Relaxed structures from a DFT study of an O vacancy holding one H in amorphous In-Ga-Zn oxide (In:Ga:Zn = 1:4:1)

They can include metastable forms and reference structures, such as a clean host or a free molecule. Learned potentials proposed many of the starting structures, and made any amorphous part.

A periodic cell (Ga48HIn12O101Zn12, charge -1), relaxed in HSE06:
174
Lattice="12.8658 0 0 0 12.8658 0 0 0 12.8658" pbc="T T T"
O 10.295 1.559 0.085
O 4.747 6.444 0.123
O 12.55 3.498 0.403
Ga 9.754 6.5 0.363
O 7.369 1.947 0.503
Ga 8.752 0.723 0.692
O 1.735 6.928 0.661
In 6.651 7.173 0.674
Ga 4.112 11.316 0.742
O 4.19 0.502 0.78
Ga 7.941 3.861 0.775
Zn 4.717 4.586 0.821
O 9.658 4.633 0.875
O 11.518 6.858 0.862
O 0.097 9.243 0.95
O 2.232 11.661 1.07
Zn 8.029 10.511 1.203
Ga 5.686 1.556 1.308
Ga 11.514 2.227 1.297
Zn 12.166 5.119 1.316
In 1.986 0.896 1.437
O 6.66 5.163 1.509
O 6.677 9.116 1.516
H 9.777 9.129 1.572
O 12.755 0.943 1.787
O 3.119 4.526 1.927
Ga 1.988 5.925 2.157
O 9.079 6.722 2.233
O 5.344 3.042 2.314
O 9.343 0.602 2.465
O 4.348 10.64 2.49
Ga 12.418 9.59 2.612
O 11.605 11.299 2.647
Ga 9.673 11.588 2.627
O 6.372 0.469 2.716
O 8.115 3.376 2.701
O 11.058 3.106 2.846
O 0.44 5.286 2.846
Ga 9.642 8.298 2.902
O 2.446 2.086 3.046
Ga 5.657 9.418 2.995
Zn 2.492 10.904 3.014
In 9.548 4.871 3.1
O 2.884 7.199 3.192
Ga 12.701 12.648 3.213
Ga 3.786 3.37 3.294
Ga 6.518 4.318 3.343
O 1.162 9.682 3.518
O 1.632 12.569 3.599
O 11.231 8.743 3.727
O 5.673 7.727 3.776
In 8.064 1.575 3.871
O 4.817 4.823 4.053
Ga 5.699 12.367 4.116
Ga 4.297 6.528 4.158
O 6.416 10.66 4.186
O 8.363 8.658 4.296
O 7.591 5.551 4.351
Ga 1.965 8.277 4.444
Ga 2.764 0.948 4.542
Ga 11.334 2.256 4.458
O 9.422 11.501 4.513
O 11.791 0.446 4.649
O 10.67 5.624 4.606
O 4.221 2.129 4.749
O 0.409 7.443 4.822
In 12.794 5.405 4.882
O 4 12.308 4.913
O 6.88 3.1 4.962
Ga 7.274 7.264 4.969
Ga 8.051 10.356 4.973
O 9.665 2.131 5.196
O 3.305 9.322 5.219
O 6.788 0.454 5.35
O 12.531 3.271 5.355
Ga 11.997 8.705 5.499
Ga 10.905 11.895 5.576
Ga 5.699 1.995 5.809
O 3.477 6.839 5.769
O 12.132 10.581 5.799
O 1.788 4.809 5.932
Zn 7.675 4.495 6.116
Ga 3.491 10.955 6.108
O 1.91 1.479 6.152
Ga 1.155 3.175 6.41
Ga 10.218 6.052 6.386
O 6.163 7.662 6.428
O 8.477 6.822 6.541
O 10.644 8.072 6.571
Ga 4.439 8.315 6.552
O 1.783 11.481 6.627
O 8.048 10.573 6.777
O 11.995 5.803 6.907
Ga 9.757 2.576 7.019
O 9.413 4.376 6.989
O 0.482 8.629 7.008
Zn 8 12.701 7.03
O 4.785 10.113 7.097
O 10.178 12.52 7.111
Ga 2.739 5.91 7.243
Zn 9.085 8.86 7.267
Ga 1.887 0.261 7.518
O 5.186 2.255 7.514
O 6.456 5.069 7.52
Ga 0.494 10.374 7.467
O 8.26 1.705 7.617
O 11.243 1.988 7.946
Ga 7.17 6.792 7.913
Ga 12.735 7.145 7.902
O 3.558 4.455 8.086
O 3.829 7.543 8.12
O 6.356 12.518 8.141
O 0.993 3.187 8.261
O 3.514 12.593 8.261
In 6.417 10.45 8.371
Ga 11.428 12.807 8.429
Ga 5.368 3.964 8.461
O 1.443 6.372 8.542
O 0.476 0.32 8.647
O 7.595 8.656 8.558
O 12.022 10.899 8.609
Ga 5.043 0.86 8.818
Ga 12.151 3.178 8.996
O 1.905 10.007 8.977
Ga 2.56 3.46 9.26
Ga 7.982 1.713 9.416
O 11.737 7.666 9.37
Ga 3.039 8.572 9.375
O 11.25 4.648 9.515
O 7.928 6.397 9.579
Ga 3.088 11.339 9.581
O 3.548 2.005 9.678
O 6.392 2.609 9.685
O 4.33 9.979 9.858
O 9.278 2.813 10.102
O 10.951 0.069 10.209
O 5.158 4.811 10.188
O 8.154 0.173 10.349
In 8.975 4.806 10.305
In 11.894 9.675 10.314
Zn 1.708 6.117 10.51
Ga 11.623 6.175 10.45
O 6.912 10.478 10.466
O 5.266 0.202 10.621
In 8.178 8.353 10.63
O 12.525 2.277 10.664
O 9.824 9.793 10.66
In 0.423 0.198 10.774
O 1.958 4.16 10.845
O 3.152 7.381 10.786
Zn 9.52 11.68 10.836
Zn 4.975 6.537 10.908
O 2.43 12.242 11.018
Zn 10.552 1.781 11.062
Ga 6.018 3.559 11.226
Ga 6.781 12.17 11.293
O 10.064 6.198 11.368
O 6.074 8.095 11.383
O 0.591 8.72 11.362
Ga 5.304 9.765 11.442
In 3.71 1.206 11.603
O 0.133 6.037 11.602
O 12.643 11.338 11.599
Ga 0.786 3.212 11.868
O 7.537 4.338 11.873
O 1.72 1.633 12.339
O 4.896 2.875 12.497
In 1.348 10.366 12.499
O 8.415 7.665 12.628
O 3.526 9.691 12.595
O 5.646 11.207 12.593
O 8.263 12.02 12.671
Ga 0.131 7.59 12.825
Zn 3.289 7.752 12.792

A periodic cell (Ga48HIn12O101Zn12, charge +1), relaxed in r2SCAN:
174
Lattice="12.8658 0 0 0 12.8658 0 0 0 12.8658" pbc="T T T"
O 4.705 6.294 0
O 10.271 1.678 0.104
O 12.57 3.569 0.378
Ga 9.822 6.661 0.398
H 8.259 11.305 0.4
O 7.374 1.917 0.46
O 1.752 6.811 0.534
In 6.568 7.074 0.56
O 4.191 0.486 0.739
Ga 8.793 0.756 0.708
Ga 4.179 11.313 0.734
Ga 7.914 3.853 0.753
Zn 4.658 4.499 0.768
O 11.598 6.937 0.787
O 0.259 9.221 0.819
O 9.571 4.834 0.898
O 2.289 11.62 1.036
Ga 5.681 1.531 1.26
Ga 11.569 2.288 1.275
Zn 12.199 5.199 1.251
In 2.002 0.864 1.409
O 6.693 5.161 1.534
O 6.63 8.875 1.594
O 12.758 0.97 1.737
Zn 8.608 9.094 1.662
O 3.108 4.508 1.934
Ga 1.985 5.916 2.103
O 5.328 3.035 2.252
O 9.258 0.215 2.397
O 9.306 7.138 2.363
Ga 12.555 9.567 2.464
O 4.434 10.697 2.51
Ga 9.768 11.184 2.532
O 11.696 11.252 2.482
O 8.144 3.305 2.64
O 6.354 0.45 2.673
O 11.012 3.158 2.809
O 0.409 5.351 2.823
O 2.401 2.091 3.025
In 9.469 4.93 3.028
Ga 5.644 9.355 3.023
Zn 2.555 10.915 3.006
O 2.928 7.194 3.097
Ga 12.697 12.629 3.135
Ga 3.772 3.335 3.283
Ga 6.513 4.235 3.327
O 1.24 9.662 3.466
O 1.632 12.557 3.533
O 11.383 8.851 3.649
In 8.066 1.428 3.789
O 5.618 7.702 3.913
Ga 10.001 7.738 4.014
Ga 5.67 12.279 4.03
O 4.834 4.761 4.078
Ga 4.265 6.448 4.122
O 6.471 10.606 4.152
O 7.631 5.51 4.328
Ga 11.324 2.254 4.391
Ga 2.061 8.266 4.396
O 9.501 11.323 4.429
Ga 2.732 0.931 4.515
O 10.568 5.912 4.51
O 8.313 8.546 4.466
O 11.798 0.456 4.56
O 4.213 2.086 4.702
O 6.888 3.018 4.886
In 12.834 5.463 4.861
O 0.497 7.477 4.851
O 3.995 12.291 4.883
Ga 7.157 7.184 5.009
Ga 8.069 10.313 4.999
O 9.648 2.002 5.104
O 3.361 9.336 5.194
O 6.778 0.364 5.304
O 12.428 3.348 5.341
Ga 12.174 8.869 5.441
Ga 10.909 11.919 5.512
Ga 5.698 1.909 5.744
O 3.432 6.838 5.712
O 12.238 10.711 5.768
O 1.761 4.802 5.894
O 10.53 8.192 6.017
O 1.867 1.5 6.122
Zn 7.661 4.353 6.089
Ga 3.537 10.965 6.124
Ga 1.084 3.179 6.387
Ga 10.184 5.895 6.429
O 6.158 7.55 6.528
Ga 4.446 8.292 6.52
O 1.823 11.515 6.589
O 8.552 6.747 6.658
O 9.461 4.218 6.801
O 8.083 10.595 6.791
Ga 9.768 2.403 6.932
O 11.953 5.873 6.859
O 0.408 8.696 7.04
O 10.188 12.596 7.034
Zn 7.973 12.666 6.986
O 4.842 10.078 7.076
Ga 2.726 5.909 7.207
Zn 9.112 8.783 7.174
O 5.18 2.219 7.447
Ga 1.927 0.289 7.506
O 6.535 4.968 7.52
Ga 0.547 10.457 7.483
O 8.23 1.67 7.588
O 11.257 1.985 7.927
Ga 12.753 7.168 7.892
O 3.536 4.432 8.02
Ga 7.184 6.724 7.968
O 3.78 7.522 8.073
O 0.922 3.261 8.242
O 6.403 12.493 8.181
O 3.569 12.569 8.192
Ga 5.338 3.913 8.388
In 6.474 10.397 8.353
Ga 11.451 12.841 8.378
O 1.413 6.348 8.506
O 7.712 8.621 8.542
O 0.51 0.341 8.637
O 12.008 10.943 8.567
Ga 5.063 0.851 8.773
O 1.954 10.046 8.924
Ga 12.078 3.235 8.988
Ga 2.525 3.458 9.215
O 11.62 7.717 9.254
Ga 7.97 1.675 9.394
Ga 3.041 8.575 9.35
O 11.112 4.711 9.469
O 3.477 1.965 9.608
Ga 3.185 11.348 9.556
O 6.335 2.49 9.671
O 7.797 6.363 9.681
O 4.375 9.933 9.852
O 9.239 2.799 10.103
O 5.142 4.748 10.111
O 10.935 0.097 10.165
In 8.951 4.803 10.334
In 11.922 9.713 10.273
O 8.139 0.174 10.418
Ga 11.521 6.258 10.387
O 5.166 0.096 10.548
Zn 1.716 6.107 10.47
O 6.958 10.417 10.459
O 12.47 2.337 10.643
In 8.248 8.356 10.641
O 3.177 7.355 10.738
O 9.859 9.801 10.672
Zn 9.54 11.67 10.714
In 0.417 0.22 10.761
O 1.98 4.167 10.827
Zn 4.984 6.486 10.807
O 2.433 12.165 11.013
Zn 10.532 1.781 11.06
Ga 5.997 3.519 11.177
O 0.686 8.724 11.207
Ga 6.71 12.131 11.192
O 9.959 6.37 11.345
O 6.127 8.02 11.4
O 0.075 6.062 11.472
Ga 5.336 9.706 11.462
In 3.674 1.185 11.553
O 12.639 11.342 11.58
Ga 0.783 3.229 11.828
O 7.491 4.341 11.87
O 1.666 1.6 12.277
In 1.456 10.402 12.36
O 4.881 2.824 12.453
O 3.641 9.623 12.601
O 5.712 11.206 12.568
O 8.389 12.034 12.637
Ga 0.209 7.601 12.685
Zn 3.312 7.696 12.747
O 8.478 7.895 12.821

A periodic cell (Ga48HIn12O101Zn12, charge +1), relaxed in HSE06:
174
Lattice="12.8658 0 0 0 12.8658 0 0 0 12.8658" pbc="T T T"
O 10.28 1.719 0.124
O 12.578 3.584 0.373
Ga 9.828 6.651 0.402
H 8.677 11.241 0.424
O 7.395 1.89 0.491
In 6.573 7.066 0.544
O 1.752 6.865 0.572
O 4.219 0.479 0.709
Ga 8.833 0.746 0.72
Ga 4.206 11.317 0.704
Ga 7.916 3.84 0.76
Zn 4.658 4.5 0.761
O 11.6 6.947 0.784
O 0.232 9.26 0.813
O 9.556 4.838 0.923
O 2.305 11.634 1.005
Zn 12.232 5.222 1.249
Ga 5.698 1.513 1.269
Ga 11.582 2.314 1.287
In 2.003 0.858 1.392
O 6.69 5.157 1.516
O 6.627 8.841 1.597
O 12.767 0.987 1.738
Zn 8.601 9.073 1.663
O 3.103 4.506 1.921
Ga 1.999 5.923 2.109
O 5.334 3.029 2.238
O 9.247 0.231 2.431
O 9.315 7.149 2.369
Ga 12.548 9.584 2.467
O 4.435 10.677 2.474
O 11.697 11.268 2.502
Ga 9.771 11.203 2.553
O 6.346 0.464 2.707
O 8.141 3.321 2.654
O 11.007 3.158 2.821
O 0.423 5.368 2.835
O 2.435 2.066 2.993
In 9.454 4.949 3.029
Ga 5.647 9.356 3.011
Zn 2.554 10.921 2.959
O 2.93 7.181 3.124
Ga 12.697 12.653 3.135
Ga 3.78 3.328 3.258
Ga 6.511 4.243 3.314
O 1.253 9.658 3.431
O 1.632 12.557 3.517
O 11.4 8.842 3.652
In 8.059 1.445 3.794
O 5.608 7.721 3.932
O 4.831 4.763 4.043
Ga 10.004 7.748 4.024
Ga 4.273 6.449 4.14
O 6.473 10.614 4.135
Ga 5.677 12.287 4.054
O 7.615 5.523 4.323
Ga 11.304 2.261 4.404
Ga 2.05 8.277 4.377
O 9.506 11.314 4.442
Ga 2.734 0.925 4.498
O 10.559 5.912 4.503
O 8.308 8.548 4.471
O 11.795 0.464 4.56
O 4.198 2.093 4.701
O 6.878 3.025 4.881
In 12.838 5.475 4.865
O 0.507 7.487 4.88
O 3.99 12.277 4.873
Ga 7.148 7.194 5.014
Ga 8.065 10.314 4.987
O 9.636 1.987 5.122
O 3.341 9.31 5.216
O 6.765 0.38 5.321
O 12.419 3.357 5.335
Ga 12.168 8.871 5.457
Ga 10.917 11.92 5.511
Ga 5.684 1.928 5.733
O 3.468 6.803 5.738
O 12.236 10.707 5.779
O 1.744 4.798 5.902
O 10.517 8.206 5.999
O 1.848 1.491 6.093
Zn 7.646 4.366 6.082
Ga 3.52 10.948 6.112
Ga 1.07 3.171 6.373
Ga 10.173 5.871 6.411
O 6.16 7.547 6.541
Ga 4.44 8.278 6.531
O 8.556 6.74 6.648
O 1.811 11.494 6.58
O 9.448 4.205 6.789
O 11.934 5.887 6.843
O 8.06 10.592 6.776
Ga 9.75 2.396 6.949
O 10.185 12.577 7.03
Zn 7.951 12.669 6.996
O 0.371 8.694 7.07
O 4.836 10.076 7.063
Ga 2.712 5.904 7.21
Zn 9.104 8.782 7.165
O 5.186 2.237 7.44
Ga 1.892 0.275 7.469
O 6.539 4.971 7.532
Ga 0.546 10.447 7.508
O 8.241 1.645 7.637
O 11.242 1.977 7.93
Ga 12.736 7.154 7.903
O 3.532 4.444 8.037
Ga 7.207 6.717 7.969
O 3.739 7.546 8.077
O 0.919 3.229 8.226
O 6.398 12.487 8.223
O 3.535 12.593 8.167
In 6.471 10.38 8.314
Ga 5.331 3.925 8.39
Ga 11.419 12.819 8.382
O 1.39 6.32 8.497
O 7.708 8.613 8.533
O 0.481 0.325 8.607
O 12.003 10.931 8.586
Ga 5.028 0.865 8.745
O 1.96 10.077 8.926
Ga 12.085 3.204 8.99
Ga 2.508 3.458 9.204
O 11.626 7.69 9.282
Ga 7.957 1.663 9.436
Ga 3.038 8.611 9.358
O 11.146 4.682 9.492
O 3.479 1.988 9.611
Ga 3.196 11.39 9.562
O 6.311 2.462 9.682
O 7.864 6.367 9.668
O 4.358 9.954 9.857
O 9.232 2.795 10.114
O 5.18 4.763 10.106
O 10.888 0.096 10.155
In 11.898 9.703 10.278
In 8.963 4.792 10.355
Ga 11.537 6.23 10.41
O 6.935 10.409 10.406
O 5.045 0.045 10.488
O 8.076 0.198 10.525
Zn 1.712 6.113 10.457
O 12.487 2.3 10.647
In 8.242 8.355 10.627
In 0.399 0.203 10.72
O 3.165 7.375 10.734
O 9.845 9.777 10.666
O 1.949 4.165 10.807
Zn 4.959 6.492 10.812
Zn 9.545 11.671 10.826
O 2.385 12.184 10.999
Zn 10.532 1.78 11.076
Ga 6.609 12.12 11.067
Ga 6.002 3.517 11.168
O 0.674 8.763 11.219
O 9.988 6.305 11.375
O 6.135 8.023 11.387
Ga 5.338 9.701 11.45
In 3.666 1.216 11.549
O 0.097 6.097 11.491
O 12.607 11.359 11.57
Ga 0.788 3.213 11.831
O 7.503 4.305 11.871
O 1.693 1.619 12.295
O 4.884 2.829 12.437
In 1.423 10.438 12.355
O 5.745 11.225 12.525
O 3.664 9.645 12.586
Ga 0.211 7.632 12.695
Zn 3.311 7.717 12.741
O 8.689 11.989 12.676
O 8.476 7.864 12.805
O 4.708 6.309 12.863

A periodic cell (Ga48HIn12O101Zn12, charge +1), relaxed in r2SCAN:
174
Lattice="12.8658 0 0 0 12.8658 0 0 0 12.8658" pbc="T T T"
O 8.482 8.014 0.011
O 10.24 1.672 0.099
O 4.709 6.339 0.068
O 12.574 3.55 0.413
O 7.355 1.955 0.469
Ga 9.727 6.663 0.474
O 1.732 6.811 0.516
Ga 8.734 0.697 0.636
In 6.581 7.131 0.635
Ga 4.137 11.368 0.746
O 4.155 0.536 0.762
Ga 7.923 3.86 0.756
Zn 4.644 4.536 0.799
O 9.622 4.761 0.843
O 11.546 6.993 0.815
O 0.326 9.249 0.817
O 2.249 11.66 1.055
Zn 12.109 5.19 1.2
Zn 8.386 9.7 1.19
Ga 5.664 1.574 1.26
Ga 11.521 2.268 1.271
In 1.974 0.904 1.416
O 6.553 9.022 1.502
O 6.712 5.197 1.557
O 12.726 0.962 1.751
O 3.074 4.549 1.966
Ga 1.904 5.92 2.093
H 11.383 7.794 2.139
O 5.309 3.081 2.259
O 9.259 0.315 2.378
O 9.266 6.839 2.415
Ga 12.598 9.685 2.433
O 4.402 10.774 2.53
Ga 9.698 11.309 2.476
O 11.653 11.263 2.595
O 6.322 0.484 2.675
O 8.121 3.327 2.661
O 11.023 3.15 2.826
O 0.299 5.431 2.81
O 11.314 8.444 2.922
O 2.376 2.127 3.041
In 9.53 4.834 3.05
Ga 5.615 9.425 2.982
Zn 2.544 10.991 3.035
O 2.812 7.208 3.115
Ga 12.679 12.667 3.183
Ga 3.758 3.361 3.298
Ga 6.506 4.275 3.341
O 1.21 9.748 3.497
O 1.608 12.604 3.579
In 8.041 1.45 3.779
O 5.528 7.716 3.772
Ga 9.912 7.706 3.973
Ga 5.643 12.31 4.031
O 4.81 4.798 4.086
Ga 4.176 6.461 4.094
O 6.431 10.627 4.157
Ga 11.318 2.277 4.427
O 7.584 5.525 4.416
Ga 2.022 8.335 4.393
O 8.218 8.541 4.358
O 9.474 11.335 4.391
Ga 2.712 0.975 4.542
O 11.776 0.483 4.603
O 10.54 5.883 4.594
O 4.194 2.119 4.723
O 0.405 7.604 4.82
O 6.855 3.033 4.89
In 12.783 5.538 4.868
Ga 7.027 7.218 4.856
O 3.975 12.325 4.909
Ga 8.053 10.305 4.953
O 9.625 2.05 5.102
O 3.337 9.365 5.2
O 6.765 0.383 5.293
O 12.392 3.406 5.377
Ga 10.878 11.907 5.505
Ga 12.211 8.915 5.609
O 3.42 6.869 5.719
O 10.455 8.496 5.659
O 12.262 10.742 5.701
Ga 5.684 1.915 5.763
O 1.702 4.88 5.918
O 1.842 1.547 6.148
Zn 7.598 4.352 6.112
Ga 3.537 10.99 6.145
Ga 1.058 3.235 6.41
Ga 10.164 5.78 6.496
O 6.188 7.574 6.455
Ga 4.455 8.305 6.522
O 1.819 11.532 6.63
O 8.731 6.86 6.832
O 8.072 10.587 6.75
Ga 9.738 2.364 6.942
O 9.385 4.18 6.88
O 11.926 6.015 6.855
O 10.179 12.602 7.032
Zn 7.938 12.656 6.993
Zn 9.053 8.819 7.098
O 4.819 10.078 7.098
Ga 2.725 5.944 7.234
O 0.375 8.717 7.159
Ga 1.916 0.329 7.53
O 5.174 2.248 7.465
O 6.521 5.033 7.543
O 8.181 1.668 7.57
Ga 0.617 10.483 7.609
O 11.23 1.99 7.952
O 3.518 4.444 8.016
Ga 7.214 6.776 7.963
Ga 12.747 7.165 8.019
O 3.784 7.532 8.076
O 6.308 12.482 8.081
O 3.551 12.603 8.223
O 0.896 3.295 8.264
Ga 5.332 3.951 8.409
In 6.448 10.431 8.4
Ga 11.421 12.833 8.405
O 7.64 8.657 8.546
O 1.421 6.362 8.565
O 11.988 10.934 8.568
O 0.494 0.331 8.656
Ga 5.071 0.87 8.793
Ga 12.044 3.252 9.011
O 1.978 10.057 8.971
Ga 2.512 3.488 9.236
O 11.568 7.726 9.316
Ga 7.959 1.707 9.386
Ga 3.073 8.577 9.38
O 11.088 4.752 9.459
O 3.466 1.993 9.628
Ga 3.214 11.373 9.581
O 6.338 2.56 9.67
O 7.763 6.406 9.709
O 4.383 9.943 9.873
O 9.222 2.827 10.114
O 5.094 4.777 10.135
O 8.119 0.115 10.209
O 10.957 0.098 10.205
In 11.871 9.74 10.315
In 8.896 4.83 10.358
Zn 1.694 6.13 10.547
Ga 11.453 6.268 10.451
O 6.94 10.426 10.509
O 5.233 0.143 10.575
In 8.212 8.408 10.647
O 12.446 2.367 10.656
O 9.833 9.827 10.717
In 0.399 0.241 10.784
O 1.955 4.191 10.85
O 3.177 7.364 10.768
Zn 5.008 6.508 10.864
Zn 9.522 11.726 10.894
O 2.445 12.177 11.032
Zn 10.506 1.79 11.066
Ga 5.965 3.548 11.194
O 0.654 8.725 11.194
Ga 6.81 12.158 11.3
O 9.897 6.38 11.41
O 0.02 6.066 11.524
O 6.116 8.045 11.454
Ga 5.338 9.743 11.499
In 3.686 1.189 11.56
O 12.65 11.348 11.596
Ga 0.767 3.234 11.841
O 7.448 4.383 11.89
O 1.648 1.604 12.271
In 1.488 10.415 12.33
O 4.85 2.859 12.472
O 3.597 9.643 12.62
O 5.642 11.248 12.583
O 8.339 12.046 12.569
Ga 0.198 7.634 12.687
Zn 3.311 7.718 12.783

A periodic cell (Ga48HIn12O101Zn12, charge +1), relaxed in HSE06:
174
Lattice="12.8658 0 0 0 12.8658 0 0 0 12.8658" pbc="T T T"
O 10.254 1.664 0.107
O 4.707 6.352 0.069
O 12.572 3.553 0.396
O 7.358 1.974 0.495
Ga 9.738 6.642 0.478
Ga 8.733 0.715 0.639
O 1.725 6.855 0.564
In 6.581 7.123 0.613
O 4.173 0.532 0.746
Ga 4.142 11.36 0.73
Ga 7.906 3.872 0.771
Zn 4.639 4.54 0.802
O 11.55 6.992 0.825
O 0.292 9.282 0.804
O 9.601 4.753 0.864
O 2.257 11.676 1.035
Zn 12.16 5.204 1.194
Zn 8.403 9.642 1.21
Ga 5.665 1.577 1.268
Ga 11.53 2.279 1.271
In 1.982 0.903 1.399
O 6.567 8.981 1.519
O 6.702 5.208 1.558
O 12.743 0.98 1.751
O 3.068 4.541 1.963
Ga 1.919 5.922 2.111
H 11.375 7.803 2.143
O 5.316 3.086 2.259
O 9.227 0.317 2.382
O 9.275 6.839 2.417
Ga 12.577 9.698 2.425
O 4.386 10.73 2.498
Ga 9.695 11.323 2.475
O 11.652 11.282 2.588
O 6.314 0.504 2.695
O 8.117 3.349 2.685
O 11.018 3.143 2.827
O 0.319 5.423 2.826
O 11.305 8.451 2.918
O 2.416 2.098 3.017
In 9.537 4.838 3.044
Ga 5.619 9.424 2.977
Zn 2.534 10.994 2.998
O 2.813 7.191 3.151
Ga 12.685 12.68 3.172
Ga 3.769 3.354 3.288
Ga 6.506 4.292 3.348
O 1.206 9.744 3.461
O 1.608 12.6 3.573
In 8.033 1.474 3.783
O 5.515 7.739 3.811
Ga 9.909 7.705 3.972
O 4.803 4.802 4.065
Ga 4.183 6.466 4.125
O 6.441 10.644 4.129
Ga 5.658 12.327 4.051
Ga 11.313 2.274 4.427
O 7.566 5.545 4.425
Ga 2 8.347 4.371
O 8.216 8.544 4.368
O 9.484 11.329 4.388
Ga 2.72 0.964 4.528
O 11.778 0.482 4.591
O 10.54 5.88 4.584
O 4.188 2.119 4.731
O 0.401 7.608 4.827
O 6.848 3.046 4.899
In 12.787 5.539 4.874
Ga 7.018 7.233 4.875
Ga 8.054 10.313 4.938
O 3.977 12.306 4.895
O 9.626 2.034 5.104
O 3.307 9.331 5.224
O 6.766 0.406 5.298
O 12.395 3.401 5.367
Ga 10.889 11.905 5.497
Ga 12.199 8.903 5.624
O 10.447 8.491 5.652
O 12.26 10.728 5.707
Ga 5.679 1.933 5.768
O 3.457 6.831 5.757
O 1.69 4.872 5.928
O 1.838 1.533 6.128
Zn 7.59 4.374 6.115
Ga 3.527 10.965 6.122
Ga 1.056 3.221 6.398
Ga 10.161 5.782 6.48
O 6.189 7.571 6.479
Ga 4.449 8.286 6.543
O 1.822 11.511 6.636
O 8.059 10.586 6.734
O 11.916 6.029 6.841
O 8.736 6.862 6.835
Ga 9.739 2.371 6.939
O 9.39 4.181 6.852
O 10.193 12.585 7.027
Zn 7.93 12.665 7.006
Zn 9.039 8.823 7.089
O 4.811 10.069 7.085
Ga 2.721 5.927 7.245
O 0.348 8.707 7.176
Ga 1.902 0.315 7.505
O 5.19 2.254 7.475
O 8.2 1.668 7.586
O 6.537 5.038 7.572
Ga 0.609 10.47 7.614
O 11.225 1.989 7.95
O 3.527 4.442 8.031
Ga 7.235 6.776 7.977
Ga 12.737 7.15 8.028
O 3.758 7.541 8.093
O 6.282 12.471 8.065
O 3.527 12.621 8.232
O 0.912 3.257 8.252
Ga 5.343 3.953 8.424
In 6.44 10.431 8.376
Ga 11.414 12.822 8.402
O 7.627 8.665 8.544
O 0.486 0.315 8.635
O 1.407 6.337 8.559
O 11.99 10.923 8.581
Ga 5.062 0.867 8.79
Ga 12.065 3.229 9.008
O 1.967 10.059 8.975
Ga 2.518 3.474 9.231
O 11.583 7.7 9.344
Ga 7.968 1.721 9.397
Ga 3.065 8.592 9.391
O 11.133 4.729 9.469
O 3.494 2.007 9.644
Ga 3.192 11.381 9.571
O 6.355 2.579 9.674
O 7.83 6.43 9.712
O 4.365 9.958 9.866
O 9.222 2.837 10.14
O 5.112 4.791 10.14
O 8.108 0.103 10.165
O 10.952 0.099 10.195
In 11.861 9.734 10.319
In 8.899 4.831 10.392
Zn 1.692 6.121 10.536
Ga 11.478 6.236 10.469
O 6.926 10.429 10.482
O 5.243 0.161 10.575
In 8.191 8.437 10.635
O 12.47 2.336 10.652
O 9.827 9.825 10.712
In 0.406 0.232 10.756
O 1.939 4.179 10.832
O 3.159 7.374 10.771
Zn 4.98 6.517 10.87
Zn 9.516 11.733 10.886
O 2.437 12.194 11.018
Zn 10.518 1.788 11.07
Ga 5.966 3.554 11.196
O 0.637 8.745 11.206
Ga 6.81 12.16 11.278
O 9.942 6.308 11.445
O 6.109 8.057 11.446
O 0.043 6.082 11.549
Ga 5.328 9.751 11.477
In 3.701 1.193 11.56
O 12.655 11.358 11.576
Ga 0.778 3.213 11.84
O 7.442 4.386 11.9
O 1.674 1.607 12.276
In 1.471 10.428 12.33
O 4.854 2.866 12.469
O 8.331 12.094 12.541
O 3.577 9.66 12.599
O 5.643 11.237 12.564
Ga 0.196 7.652 12.698
Zn 3.303 7.729 12.781
O 8.48 7.974 12.857
